Relaxed structures from a DFT study of N on O's site in amorphous In-Zn oxide (In:Zn = 1:2)

They can include metastable forms and reference structures, such as a clean host or a free molecule. Learned potentials proposed many of the starting structures, and made any amorphous part.

A periodic cell (In24NO83Zn48, charge +1), relaxed in r2SCAN:
156
Lattice="12.4766 0 0 0 12.4766 0 0 0 12.4766" pbc="T T T"
O 7.309 7.186 0.074
O 9.578 8.971 0.083
O 8.687 0.625 0.197
O 9.307 5.328 0.23
O 2.742 9.838 0.231
O 11.221 11.427 0.176
In 0.822 10.642 0.466
O 11.931 6.744 0.647
In 6.577 12.467 0.593
O 11.702 2.191 0.846
In 7.376 9.169 0.805
Zn 9.262 2.391 1.103
O 5.247 9.274 1.212
O 1.508 4.557 1.271
In 7.343 5.394 1.299
Zn 10.94 8.42 1.368
O 4.493 12.204 1.35
In 9.68 11.745 1.549
Zn 10.578 5.795 1.607
O 4.387 3.037 1.653
In 3.501 5.069 1.698
O 2.91 7.143 1.76
O 0.213 9.099 1.774
Zn 3.755 10.452 1.824
Zn 0.93 7.13 1.888
O 5.449 5.831 1.955
O 7.842 10.887 1.969
In 0.046 3.526 2.171
O 7.995 3.625 2.155
O 6.694 1.037 2.585
O 9.889 1.137 2.639
Zn 6.113 2.918 2.64
In 4.983 7.74 2.605
O 0.906 11.718 2.561
O 7.12 8.168 2.829
O 10.3 7.346 2.878
O 10.901 4.506 2.982
Zn 3.079 2.409 3.119
In 11.883 0.592 3.192
Zn 5.201 0.01 3.277
O 1.021 2.103 3.319
O 10.789 11.081 3.346
Zn 0.022 10.046 3.455
O 3.207 9.992 3.638
O 3.095 4.298 3.725
Zn 7.286 10.01 3.666
Zn 8.202 1.056 3.759
Zn 9.021 4.034 3.77
O 0.79 6.832 3.807
Zn 8.618 7.486 3.877
Zn 2.251 11.766 3.971
O 3.587 0.773 4.051
O 6.197 3.964 4.224
O 4.147 7.053 4.366
Zn 2.29 8.239 4.432
In 11.289 6.173 4.505
O 5.947 11.066 4.508
Zn 4.733 5.046 4.591
Zn 1.698 5.285 4.551
O 9.092 5.759 4.724
O 8.587 9.182 4.921
Zn 9.683 10.805 4.934
O 8.667 2.6 4.992
O 0.706 9.431 5.139
Zn 0.7 2.554 5.216
Zn 4.444 10.138 5.248
O 11.738 1.127 5.273
O -0.001 4.413 5.28
O 8.505 12.328 5.294
Zn 6.774 2.971 5.73
Zn 9.861 1.331 5.795
O 1.755 12.065 5.915
O 5.821 1.369 6.101
In 3.774 0.957 6.189
O 2.313 6 6.241
O 2.317 2.557 6.306
O 3.368 8.897 6.273
Zn 4.291 6.937 6.355
O 11.416 7.146 6.4
Zn 11.607 9.056 6.394
Zn 8.477 5.281 6.478
In 6.684 11.996 6.524
Zn 12.289 12.15 6.48
Zn 7.747 8.755 6.605
O 10.851 10.822 6.564
O 4.726 4.981 6.656
O 4.508 11.471 6.797
In 1.881 10.227 6.939
Zn 11.786 4.201 7.046
Zn 2.942 4.287 7.022
O 5.93 7.946 7.146
O 7.353 3.941 7.349
In 1.021 7.016 7.404
O 8.601 7.098 7.364
O 7.888 10.5 7.52
O 9.98 4.433 7.573
O 9.803 1.067 7.715
Zn 1.489 1.472 7.857
O 0.465 8.951 7.929
Zn 9.559 11.544 7.89
Zn 8.858 2.833 8.024
O 0.08 2.785 8.172
Zn 4.347 8.717 8.171
Zn 5.667 4.386 8.269
O 0.259 0.013 8.417
O 3.311 1.074 8.385
In 10.328 6.428 8.437
O 12.345 5.674 8.479
O 2.843 7.532 8.578
Zn 11.357 1.385 8.85
In 7.025 7.117 8.8
O 6.412 12.33 8.822
O 2.687 4.339 9.018
O 2.454 10.53 8.965
In 4.298 11.708 8.951
Zn 0.768 4.17 9.34
O 5.267 9.784 9.435
O 5.479 5.962 9.545
Zn 3.493 2.589 9.564
O 5.381 3.083 9.689
Zn 1.445 8.813 9.73
In 7.302 10.511 9.666
O 8.277 2.163 9.782
O 8.5 5.756 9.808
Zn 6.397 1.418 9.873
O 9.412 11.338 9.919
O 7.969 8.544 9.993
Zn 1.125 11.612 9.963
In 3.342 6.175 10.077
O 10.847 7.481 10.271
O 11.039 1.56 10.716
In 7.951 3.955 10.726
Zn 9.241 0.729 10.811
O 0.221 9.989 10.835
O 1.609 7.252 10.97
In 10.647 10.008 11.005
O 4.212 11.829 11.006
O 0.232 4.445 11.144
Zn 12.335 6.471 11.241
In 9.027 7.204 11.3
O 4.354 7.755 11.369
O 2.983 2.283 11.473
In 4.683 9.868 11.548
Zn 11.227 3.333 11.614
Zn 5.697 6.408 11.582
O 6.161 1.563 11.815
O 6.772 10.649 11.805
O 1.345 12.387 11.797
O 3.619 4.98 11.899
In 4.893 3.177 12.002
Zn 1.902 3.854 11.973
O 6.464 4.617 12.013
Zn 12.122 0.742 12.125
Zn 3.257 0.44 12.223
N 9.488 3.896 12.199
Zn 2.713 7.874 12.47

A periodic cell (In24NO83Zn48, charge +1), relaxed in HSE06:
156
Lattice="12.4766 0 0 0 12.4766 0 0 0 12.4766" pbc="T T T"
O 9.596 8.973 0.043
O 7.33 7.191 0.052
O 8.679 0.636 0.217
O 9.316 5.33 0.224
O 2.731 9.836 0.237
O 11.213 11.465 0.232
In 0.825 10.652 0.479
In 6.575 12.468 0.598
O 11.96 6.732 0.661
O 11.67 2.232 0.832
In 7.365 9.162 0.795
Zn 9.281 2.414 1.101
O 5.242 9.243 1.21
O 1.537 4.472 1.283
In 7.346 5.394 1.263
Zn 10.947 8.402 1.341
O 4.512 12.184 1.357
O 4.395 3.041 1.642
Zn 10.585 5.797 1.605
In 9.663 11.778 1.588
In 3.504 5.059 1.685
O 2.91 7.12 1.744
O 0.202 9.118 1.764
Zn 3.764 10.431 1.824
O 5.456 5.822 1.92
Zn 0.936 7.162 1.909
O 7.853 10.867 1.953
O 8.005 3.654 2.146
In 0.039 3.511 2.175
O 6.702 1.035 2.586
Zn 6.125 2.924 2.625
In 5 7.71 2.592
O 0.89 11.723 2.587
O 9.91 1.145 2.659
O 7.127 8.159 2.809
O 10.313 7.348 2.871
O 10.918 4.512 2.977
Zn 3.071 2.416 3.115
In 11.876 0.572 3.242
Zn 5.203 0.016 3.282
O 0.995 2.089 3.318
O 10.772 11.09 3.366
Zn 0.005 10.048 3.455
O 3.206 10.011 3.645
O 3.097 4.304 3.712
Zn 7.273 9.998 3.653
Zn 8.204 1.07 3.771
Zn 9.023 4.043 3.771
O 0.79 6.847 3.817
Zn 8.638 7.501 3.872
Zn 2.247 11.773 3.992
O 3.586 0.781 4.061
O 6.197 3.955 4.217
O 4.173 7.062 4.356
Zn 1.699 5.294 4.542
In 11.297 6.172 4.498
Zn 2.303 8.257 4.451
O 5.953 11.065 4.512
Zn 4.73 5.03 4.593
O 9.108 5.766 4.72
O 8.567 9.185 4.922
O 8.675 2.606 4.994
Zn 9.668 10.805 4.96
O 0.705 9.446 5.143
Zn 0.707 2.549 5.215
Zn 4.439 10.149 5.248
O 11.739 1.117 5.298
O 0.003 4.407 5.263
O 8.497 12.336 5.308
Zn 6.772 2.97 5.727
Zn 9.856 1.33 5.808
O 1.748 12.05 5.943
O 5.823 1.363 6.109
In 3.786 0.96 6.194
O 2.318 6.003 6.228
O 2.331 2.546 6.299
Zn 4.302 6.933 6.348
O 3.367 8.9 6.275
O 11.424 7.138 6.387
Zn 11.624 9.048 6.398
Zn 8.488 5.289 6.477
In 6.673 11.995 6.524
Zn 12.276 12.13 6.501
O 4.725 4.975 6.649
Zn 7.758 8.759 6.622
O 10.836 10.806 6.586
O 4.509 11.478 6.799
In 1.89 10.216 6.947
Zn 11.793 4.198 7.033
Zn 2.941 4.291 7.02
O 5.933 7.942 7.159
O 7.351 3.948 7.338
In 1.037 7.007 7.396
O 8.614 7.097 7.375
O 7.872 10.516 7.525
O 9.984 4.432 7.574
O 9.797 1.079 7.729
Zn 1.492 1.449 7.838
O 0.483 8.931 7.922
Zn 9.541 11.556 7.9
Zn 8.844 2.843 8.028
O 0.092 2.776 8.152
Zn 4.349 8.704 8.186
Zn 5.671 4.394 8.27
O 0.255 0.009 8.431
O 3.313 1.065 8.382
O 12.367 5.653 8.427
In 10.343 6.401 8.42
O 2.853 7.506 8.564
In 7.03 7.114 8.794
O 6.394 12.325 8.834
Zn 11.367 1.393 8.851
In 4.289 11.702 8.949
O 2.696 4.336 9.015
O 2.442 10.522 8.967
Zn 0.776 4.168 9.318
O 5.257 9.793 9.439
O 5.474 5.978 9.535
Zn 3.5 2.585 9.56
O 5.378 3.088 9.688
Zn 1.407 8.814 9.736
In 7.279 10.512 9.666
O 8.262 2.191 9.793
O 8.458 5.759 9.804
Zn 6.391 1.426 9.874
O 9.378 11.367 9.937
O 7.958 8.553 9.97
Zn 1.123 11.606 9.974
In 3.342 6.173 10.072
O 10.85 7.335 10.253
O 11.034 1.559 10.717
In 7.96 3.976 10.731
Zn 9.226 0.768 10.826
O 0.171 10.006 10.852
O 1.611 7.258 10.958
O 4.176 11.798 10.996
O 0.251 4.423 11.127
In 10.621 10.147 11.076
Zn 12.348 6.441 11.251
In 9.032 7.224 11.258
O 4.359 7.762 11.355
O 3.002 2.274 11.469
In 4.677 9.866 11.547
Zn 11.222 3.345 11.599
Zn 5.704 6.411 11.563
O 6.126 1.539 11.817
O 6.757 10.643 11.811
O 1.329 12.387 11.819
O 3.621 4.979 11.886
In 4.895 3.177 11.995
Zn 1.913 3.837 11.969
O 6.462 4.608 12.001
Zn 12.119 0.769 12.148
Zn 3.265 0.434 12.217
N 9.486 3.937 12.192
Zn 2.729 7.87 12.459

A periodic cell (In24NO83Zn48, net moment 1 μB), relaxed in r2SCAN:
156
Lattice="12.4766 0 0 0 12.4766 0 0 0 12.4766" pbc="T T T"
O 9.541 9.14 0.13
O 8.683 0.493 0.166
O 2.74 9.825 0.221
O 11.253 11.415 0.159
In 0.801 10.569 0.514
In 6.564 12.454 0.566
O 11.908 6.473 0.684
In 7.332 9.191 0.799
O 11.977 2.065 0.925
Zn 10.526 5.142 0.979
O 9.221 6.535 0.982
Zn 9.209 2.219 1.115
O 5.216 9.296 1.243
O 1.578 4.487 1.271
O 4.499 12.226 1.333
In 7.361 5.699 1.356
Zn 10.748 8.01 1.375
In 9.678 11.583 1.512
O 4.428 3.042 1.634
O 0.103 8.94 1.636
In 3.535 5.056 1.706
O 2.906 7.116 1.733
Zn 0.905 7.055 1.846
Zn 3.732 10.488 1.806
O 8.03 3.743 2.028
O 5.447 5.849 2.033
O 7.774 10.902 1.986
In 0.115 3.529 2.26
O 0.951 11.716 2.423
O 6.714 1.089 2.549
Zn 6.19 2.998 2.546
O 9.9 1.046 2.569
In 4.936 7.772 2.618
O 7.17 8.112 2.775
O 10.935 4.596 2.862
In 11.927 0.52 3.093
Zn 3.107 2.376 3.111
Zn 5.216 0.057 3.255
O 10.77 11.048 3.333
O 1.068 2.074 3.361
O 10.639 7.931 3.358
Zn 12.051 9.52 3.442
O 3.219 9.939 3.614
Zn 7.218 9.982 3.649
Zn 8.235 1.034 3.712
Zn 9.083 4.085 3.66
O 3.153 4.265 3.738
O 0.887 6.788 3.787
Zn 8.76 7.612 3.857
Zn 2.158 11.663 3.923
O 3.561 0.711 4.026
O 6.282 3.992 4.169
In 11.341 6.204 4.426
O 4.169 7.033 4.383
Zn 2.25 8.256 4.39
O 5.922 11.092 4.484
Zn 4.8 5.056 4.564
Zn 1.752 5.244 4.572
O 9.14 5.809 4.633
O 8.725 2.632 4.881
Zn 9.644 10.812 4.921
O 8.474 9.238 4.963
O 0.655 9.396 5.09
O 11.722 1.083 5.208
Zn 0.675 2.506 5.23
O 0.001 4.39 5.244
Zn 4.423 10.162 5.236
O 8.503 12.366 5.288
Zn 6.84 2.957 5.662
Zn 9.867 1.366 5.774
O 1.745 12.015 5.873
O 5.816 1.396 6.048
In 3.764 0.937 6.147
O 2.31 2.534 6.3
O 2.312 5.963 6.276
O 3.364 8.904 6.26
Zn 8.538 5.311 6.406
Zn 4.277 6.921 6.364
O 11.432 7.097 6.404
Zn 11.574 9.019 6.374
Zn 12.276 12.113 6.418
O 10.826 10.799 6.545
In 6.685 12.024 6.503
O 4.743 4.95 6.628
Zn 7.697 8.752 6.649
O 4.535 11.487 6.791
In 1.845 10.194 6.919
Zn 2.969 4.25 7.019
Zn 11.779 4.249 7.02
O 5.913 7.919 7.184
O 7.387 3.951 7.276
In 0.98 6.998 7.384
O 8.59 7.073 7.394
O 7.871 10.531 7.51
O 9.983 4.47 7.579
O 9.778 1.103 7.702
Zn 1.477 1.457 7.842
O 0.435 8.943 7.918
Zn 9.558 11.553 7.874
O 0.056 2.784 8.131
Zn 8.859 2.893 8.068
Zn 5.72 4.364 8.243
Zn 4.325 8.731 8.168
O 3.301 1.065 8.363
O 0.252 12.47 8.373
O 12.325 5.687 8.538
In 10.299 6.433 8.527
O 2.805 7.543 8.556
Zn 11.353 1.365 8.82
O 6.434 12.382 8.825
In 7.031 7.107 8.852
O 2.474 10.517 8.928
In 4.314 11.725 8.943
O 2.669 4.317 9.012
Zn 0.747 4.144 9.326
O 5.282 9.798 9.409
O 5.463 5.939 9.506
Zn 3.506 2.568 9.553
O 5.375 3.078 9.666
Zn 1.425 8.789 9.717
In 7.31 10.539 9.656
Zn 6.475 1.479 9.871
O 8.356 2.263 9.858
O 8.575 5.766 9.945
O 8.06 8.589 9.894
O 9.434 11.35 9.896
Zn 1.131 11.577 9.932
In 3.299 6.166 10.032
O 10.824 7.514 10.361
O 11.103 1.473 10.716
Zn 9.269 0.71 10.808
O 0.229 9.971 10.801
In 8.171 3.984 10.987
O 1.573 7.211 10.961
In 10.661 9.993 11.003
O 4.25 11.835 10.998
O 0.251 4.374 11.149
Zn 12.313 6.449 11.253
O 4.268 7.766 11.287
In 8.956 7.33 11.399
O 3.041 2.28 11.47
Zn 5.58 6.332 11.534
In 4.668 9.848 11.521
Zn 11.425 3.11 11.73
O 6.257 1.606 11.819
O 6.74 10.648 11.781
O 1.4 12.308 11.753
O 3.694 4.997 11.877
In 4.963 3.196 11.98
Zn 1.952 3.822 11.975
Zn 12.195 0.633 12.139
O 6.556 4.645 12.094
Zn 3.252 0.421 12.21
O 7.029 7.348 12.327
N 9.701 3.709 12.421
Zn 2.688 7.865 12.454

A periodic cell (In24NO83Zn48, net moment 1 μB), relaxed in HSE06:
156
Lattice="12.4766 0 0 0 12.4766 0 0 0 12.4766" pbc="T T T"
O 9.55 9.106 0.087
O 8.672 0.511 0.195
O 2.727 9.828 0.231
O 11.233 11.445 0.212
In 0.798 10.583 0.535
In 6.561 12.452 0.578
O 11.945 6.466 0.681
In 7.329 9.181 0.78
O 11.954 2.151 0.868
O 9.23 6.477 0.889
Zn 10.561 5.136 0.995
Zn 9.202 2.242 1.131
O 5.218 9.268 1.246
O 1.607 4.425 1.293
In 7.375 5.682 1.315
Zn 10.76 7.987 1.339
O 4.516 12.206 1.344
O 4.438 3.048 1.63
O 0.095 8.955 1.627
In 9.664 11.632 1.559
In 3.543 5.048 1.707
O 2.91 7.097 1.719
Zn 3.744 10.465 1.807
Zn 0.913 7.075 1.857
O 8.05 3.766 2.014
O 5.46 5.843 1.971
O 7.787 10.878 1.965
In 0.121 3.506 2.269
Zn 6.207 3.01 2.545
O 0.922 11.719 2.45
O 6.726 1.085 2.556
O 9.932 1.063 2.59
In 4.965 7.736 2.602
O 7.186 8.103 2.753
O 10.954 4.585 2.856
Zn 3.105 2.381 3.115
In 11.912 0.48 3.181
Zn 5.221 0.059 3.263
O 10.636 7.905 3.324
O 1.04 2.046 3.363
Zn 12.026 9.51 3.434
O 10.743 11.047 3.361
O 3.21 9.963 3.621
Zn 7.216 9.969 3.632
Zn 8.237 1.056 3.732
Zn 9.059 4.094 3.666
O 3.151 4.268 3.732
O 0.886 6.809 3.792
Zn 8.766 7.611 3.861
Zn 2.155 11.672 3.941
O 3.564 0.718 4.041
O 6.284 3.99 4.177
In 11.347 6.202 4.416
O 4.211 7.034 4.37
Zn 2.244 8.286 4.397
O 5.932 11.082 4.489
Zn 4.8 5.038 4.58
Zn 1.751 5.26 4.558
O 9.158 5.809 4.636
O 8.73 2.635 4.895
O 8.462 9.232 4.962
Zn 9.625 10.809 4.962
O 0.639 9.417 5.086
O 11.723 1.072 5.25
Zn 0.685 2.505 5.233
O 0.004 4.384 5.223
Zn 4.419 10.166 5.232
O 8.494 12.372 5.303
Zn 6.824 2.96 5.67
Zn 9.861 1.365 5.794
O 1.733 12.002 5.902
O 5.817 1.381 6.065
In 3.775 0.937 6.157
O 3.355 8.9 6.248
O 2.326 2.522 6.298
O 2.311 5.963 6.261
Zn 8.542 5.312 6.409
Zn 4.28 6.921 6.354
O 11.447 7.093 6.381
Zn 11.591 9.016 6.379
In 6.673 12.016 6.503
Zn 12.265 12.095 6.46
O 4.74 4.956 6.637
O 10.81 10.786 6.578
Zn 7.706 8.756 6.662
O 4.527 11.486 6.792
In 1.861 10.186 6.926
Zn 2.97 4.255 7.016
Zn 11.787 4.252 7.006
O 5.917 7.923 7.195
O 7.384 3.956 7.278
In 0.994 6.995 7.368
O 8.6 7.072 7.397
O 7.857 10.545 7.516
O 9.988 4.464 7.579
O 9.779 1.111 7.722
Zn 1.485 1.44 7.835
O 0.458 8.929 7.906
Zn 9.539 11.566 7.895
O 0.072 2.782 8.116
Zn 8.846 2.896 8.067
Zn 4.332 8.716 8.182
Zn 5.718 4.378 8.251
O 0.249 0.001 8.4
O 3.308 1.061 8.367
O 12.342 5.669 8.476
In 10.307 6.404 8.508
O 2.82 7.519 8.535
Zn 11.364 1.385 8.83
In 7.037 7.106 8.843
O 6.412 12.37 8.837
O 2.457 10.513 8.933
In 4.301 11.717 8.942
O 2.695 4.32 9.011
Zn 0.774 4.156 9.29
O 5.269 9.808 9.414
O 5.466 5.958 9.507
Zn 3.521 2.569 9.558
O 5.382 3.086 9.674
Zn 1.393 8.796 9.718
In 7.286 10.537 9.658
Zn 6.459 1.476 9.875
O 8.333 2.275 9.862
O 8.533 5.766 9.918
O 8.044 8.597 9.874
O 9.401 11.378 9.922
In 3.307 6.175 10.027
Zn 1.123 11.572 9.953
O 10.823 7.392 10.326
O 11.088 1.501 10.725
Zn 9.252 0.751 10.831
O 0.174 9.985 10.813
In 8.147 4.005 10.946
O 1.585 7.23 10.942
O 4.205 11.807 10.989
O 0.302 4.394 11.116
In 10.632 10.107 11.065
Zn 12.331 6.443 11.245
O 4.274 7.78 11.277
In 8.965 7.333 11.351
O 3.057 2.278 11.472
Zn 5.581 6.336 11.536
In 4.661 9.851 11.522
Zn 11.47 3.154 11.688
O 6.214 1.574 11.821
O 6.723 10.646 11.786
O 1.372 12.308 11.783
O 3.705 5.003 11.867
In 4.966 3.192 11.986
Zn 1.975 3.829 11.978
O 6.559 4.628 12.077
Zn 3.248 0.418 12.203
Zn 12.177 0.659 12.173
O 7.049 7.349 12.308
N 9.689 3.699 12.367
Zn 2.704 7.868 12.447

A periodic cell (In24NO83Zn48, charge -1), relaxed in r2SCAN:
156
Lattice="12.4766 0 0 0 12.4766 0 0 0 12.4766" pbc="T T T"
O 9.55 9.134 0.112
O 8.684 0.519 0.165
O 2.725 9.815 0.227
O 11.251 11.446 0.187
In 0.797 10.589 0.526
In 6.579 12.449 0.583
O 11.931 6.45 0.72
In 7.347 9.177 0.796
Zn 10.49 5.127 0.999
O 9.223 6.577 1.024
O 11.927 1.905 1.111
Zn 9.257 2.296 1.122
O 1.603 4.431 1.244
O 5.218 9.292 1.235
In 7.386 5.655 1.34
O 4.492 12.207 1.329
Zn 10.754 7.995 1.382
In 9.665 11.648 1.538
O 4.428 3.043 1.63
O 0.094 8.955 1.641
In 3.54 5.054 1.696
O 2.902 7.11 1.735
Zn 3.724 10.472 1.808
Zn 0.905 7.084 1.866
O 5.455 5.858 1.984
O 7.772 10.901 1.976
O 7.995 3.745 2.07
In 0.088 3.545 2.208
O 0.953 11.721 2.428
O 6.679 1.081 2.56
O 9.826 1.077 2.608
Zn 6.183 3.01 2.569
In 4.951 7.763 2.612
O 7.163 8.136 2.785
O 10.934 4.604 2.899
In 11.934 0.598 3.006
Zn 3.1 2.399 3.105
Zn 5.192 0.051 3.251
O 10.771 11.084 3.326
O 1.093 2.139 3.361
O 10.643 7.948 3.375
Zn 12.04 9.557 3.44
O 3.21 9.942 3.619
Zn 7.213 9.995 3.647
Zn 8.189 1.075 3.734
Zn 9.04 4.097 3.676
O 3.153 4.295 3.731
O 0.891 6.816 3.806
Zn 8.759 7.622 3.849
Zn 2.151 11.676 3.923
O 3.554 0.724 4.027
O 6.237 3.98 4.213
In 11.334 6.205 4.428
O 4.194 7.05 4.388
Zn 2.239 8.276 4.404
O 5.908 11.09 4.488
Zn 4.789 5.073 4.581
Zn 1.746 5.253 4.567
O 9.127 5.825 4.644
O 8.707 2.652 4.926
Zn 9.639 10.833 4.901
O 8.474 9.252 4.961
O 0.639 9.428 5.099
O 11.732 1.095 5.168
Zn 0.681 2.526 5.219
Zn 4.414 10.153 5.241
O 0.01 4.408 5.258
O 8.486 12.372 5.291
Zn 9.879 1.367 5.741
Zn 6.811 2.969 5.698
O 1.76 12.02 5.872
In 3.764 0.93 6.146
O 5.811 1.389 6.084
O 2.319 2.536 6.301
O 2.321 5.97 6.27
O 3.341 8.903 6.263
Zn 8.529 5.311 6.412
Zn 4.283 6.93 6.369
O 11.43 7.102 6.404
Zn 11.561 9.021 6.372
Zn 12.276 12.108 6.355
O 10.819 10.805 6.53
In 6.682 12.016 6.508
Zn 7.707 8.748 6.647
O 4.747 4.973 6.656
O 4.532 11.473 6.796
In 1.83 10.204 6.937
Zn 11.778 4.235 7.019
Zn 2.981 4.253 7.009
O 5.915 7.93 7.19
O 7.385 3.962 7.301
In 0.978 6.996 7.373
O 8.596 7.075 7.395
O 7.871 10.525 7.514
O 9.983 4.46 7.579
O 9.778 1.099 7.675
Zn 1.481 1.435 7.82
O 0.424 8.936 7.923
Zn 9.551 11.556 7.86
O 0.059 2.757 8.118
Zn 8.856 2.882 8.061
Zn 4.315 8.72 8.18
Zn 5.723 4.382 8.268
O 0.275 12.426 8.329
O 3.3 1.047 8.362
O 12.341 5.654 8.503
In 10.301 6.407 8.536
O 2.795 7.539 8.563
Zn 11.366 1.308 8.772
O 6.429 12.371 8.828
In 7.041 7.117 8.863
O 2.471 10.501 8.941
In 4.316 11.708 8.945
O 2.702 4.307 9.003
Zn 0.785 4.127 9.287
O 5.29 9.779 9.415
Zn 3.525 2.551 9.544
O 5.459 5.959 9.512
O 5.384 3.073 9.665
Zn 1.388 8.774 9.728
In 7.314 10.536 9.664
Zn 6.49 1.479 9.864
O 8.362 2.256 9.854
O 8.55 5.773 9.929
O 8.092 8.596 9.894
O 9.424 11.374 9.888
Zn 1.133 11.578 9.938
In 3.3 6.163 10.036
O 10.85 7.402 10.372
O 11.163 1.389 10.666
Zn 9.287 0.738 10.82
O 0.205 9.981 10.803
In 8.245 3.987 11.005
O 1.565 7.198 10.964
In 10.645 10.08 11.047
O 4.229 11.799 10.995
O 0.315 4.324 11.118
Zn 12.327 6.382 11.291
O 4.264 7.755 11.302
In 8.983 7.319 11.402
O 3.076 2.252 11.459
Zn 11.342 3.144 11.495
Zn 5.587 6.317 11.544
In 4.673 9.831 11.53
O 6.221 1.556 11.803
O 6.744 10.64 11.784
O 1.403 12.316 11.756
O 3.712 4.986 11.867
In 4.99 3.187 11.98
Zn 1.986 3.779 11.957
O 6.58 4.625 12.071
Zn 3.271 0.407 12.218
Zn 12.216 0.682 12.156
O 7.044 7.338 12.313
N 9.792 3.715 12.366
Zn 2.675 7.859 12.455

A periodic cell (In24NO83Zn48, charge -1), relaxed in HSE06:
156
Lattice="12.4766 0 0 0 12.4766 0 0 0 12.4766" pbc="T T T"
O 9.553 9.124 0.078
O 8.672 0.523 0.176
O 2.714 9.81 0.231
O 11.239 11.459 0.23
In 0.798 10.596 0.54
In 6.573 12.443 0.586
O 11.948 6.446 0.728
In 7.339 9.167 0.784
Zn 10.487 5.136 1.007
O 9.218 6.579 0.991
O 11.925 1.92 1.117
Zn 9.246 2.31 1.121
O 5.214 9.259 1.237
O 1.624 4.393 1.252
In 7.397 5.647 1.301
O 4.504 12.185 1.335
Zn 10.757 7.985 1.363
O 4.434 3.05 1.62
O 0.088 8.969 1.635
In 9.646 11.678 1.563
In 3.547 5.047 1.69
O 2.904 7.091 1.724
Zn 3.732 10.446 1.804
O 5.467 5.852 1.925
Zn 0.909 7.104 1.879
O 7.775 10.883 1.957
O 8.003 3.766 2.071
In 0.096 3.545 2.208
O 0.926 11.732 2.442
O 6.685 1.075 2.559
O 9.83 1.091 2.614
Zn 6.19 3.01 2.558
In 4.976 7.727 2.601
O 7.174 8.133 2.767
O 10.958 4.611 2.897
In 11.923 0.61 3.013
Zn 3.097 2.413 3.111
Zn 5.192 0.05 3.253
O 10.741 11.099 3.333
O 1.083 2.141 3.358
O 10.645 7.939 3.36
Zn 12.008 9.574 3.425
O 3.191 9.968 3.623
Zn 7.206 9.983 3.634
Zn 8.188 1.083 3.744
Zn 9.046 4.101 3.683
O 3.155 4.309 3.721
O 0.9 6.851 3.819
Zn 8.765 7.623 3.848
Zn 2.14 11.697 3.932
O 3.558 0.734 4.037
O 6.232 3.953 4.211
In 11.344 6.213 4.423
O 4.279 7.033 4.386
Zn 2.193 8.342 4.415
O 5.909 11.079 4.489
Zn 4.8 5.059 4.591
Zn 1.757 5.281 4.562
O 9.144 5.826 4.647
O 8.716 2.651 4.93
Zn 9.624 10.833 4.923
O 8.461 9.248 4.961
O 0.606 9.479 5.094
O 11.734 1.089 5.168
Zn 0.689 2.53 5.215
O 0.02 4.413 5.247
Zn 4.401 10.158 5.236
O 8.476 12.376 5.303
Zn 9.88 1.36 5.75
Zn 6.811 2.959 5.702
O 1.759 12.012 5.895
O 5.813 1.373 6.094
In 3.775 0.928 6.151
O 3.312 8.897 6.238
O 2.333 2.525 6.295
O 2.324 5.972 6.27
Zn 8.541 5.315 6.419
Zn 4.286 6.928 6.36
O 11.454 7.1 6.385
Zn 11.574 9.021 6.379
Zn 12.266 12.093 6.354
O 10.803 10.8 6.549
In 6.67 12.005 6.506
O 4.746 4.965 6.659
Zn 7.714 8.751 6.661
O 4.528 11.469 6.798
Zn 11.787 4.244 7.012
Zn 2.98 4.255 7.013
In 1.842 10.207 6.951
O 5.914 7.933 7.208
O 7.387 3.962 7.296
In 0.986 6.991 7.369
O 8.605 7.073 7.41
O 7.857 10.538 7.518
O 9.99 4.457 7.586
O 9.786 1.109 7.686
Zn 1.487 1.416 7.801
O 0.446 8.926 7.911
Zn 9.536 11.568 7.872
O 0.074 2.756 8.103
Zn 8.849 2.885 8.067
Zn 4.319 8.709 8.198
Zn 5.728 4.386 8.272
O 0.274 12.425 8.333
O 3.305 1.042 8.361
O 12.349 5.648 8.474
In 10.298 6.373 8.546
O 2.805 7.523 8.552
Zn 11.385 1.319 8.777
O 6.417 12.365 8.841
In 7.044 7.117 8.864
O 2.467 10.496 8.943
In 4.313 11.707 8.946
O 2.706 4.309 9.008
Zn 0.789 4.131 9.276
O 5.283 9.792 9.418
Zn 3.531 2.55 9.545
O 5.463 5.971 9.509
O 5.383 3.074 9.666
Zn 1.359 8.771 9.734
In 7.297 10.535 9.666
Zn 6.487 1.482 9.873
O 8.353 2.274 9.865
O 8.528 5.774 9.924
O 8.078 8.601 9.881
O 9.399 11.388 9.904
Zn 1.126 11.568 9.944
In 3.307 6.166 10.029
O 10.846 7.307 10.364
O 11.166 1.382 10.675
Zn 9.282 0.765 10.831
O 0.162 9.99 10.806
In 8.262 4.004 11.004
O 1.571 7.197 10.954
O 4.2 11.774 10.987
O 0.327 4.304 11.111
In 10.625 10.165 11.09
Zn 12.341 6.359 11.3
O 4.27 7.765 11.285
In 8.987 7.331 11.376
O 3.09 2.25 11.46
Zn 11.349 3.137 11.511
Zn 5.587 6.314 11.544
In 4.668 9.83 11.527
O 6.186 1.532 11.809
O 6.728 10.633 11.788
O 1.392 12.304 11.772
O 3.722 4.989 11.854
In 4.995 3.186 11.975
Zn 2.002 3.781 11.953
O 6.589 4.608 12.057
Zn 3.275 0.403 12.21
Zn 12.213 0.682 12.176
O 7.056 7.34 12.293
N 9.793 3.724 12.359
Zn 2.696 7.854 12.447
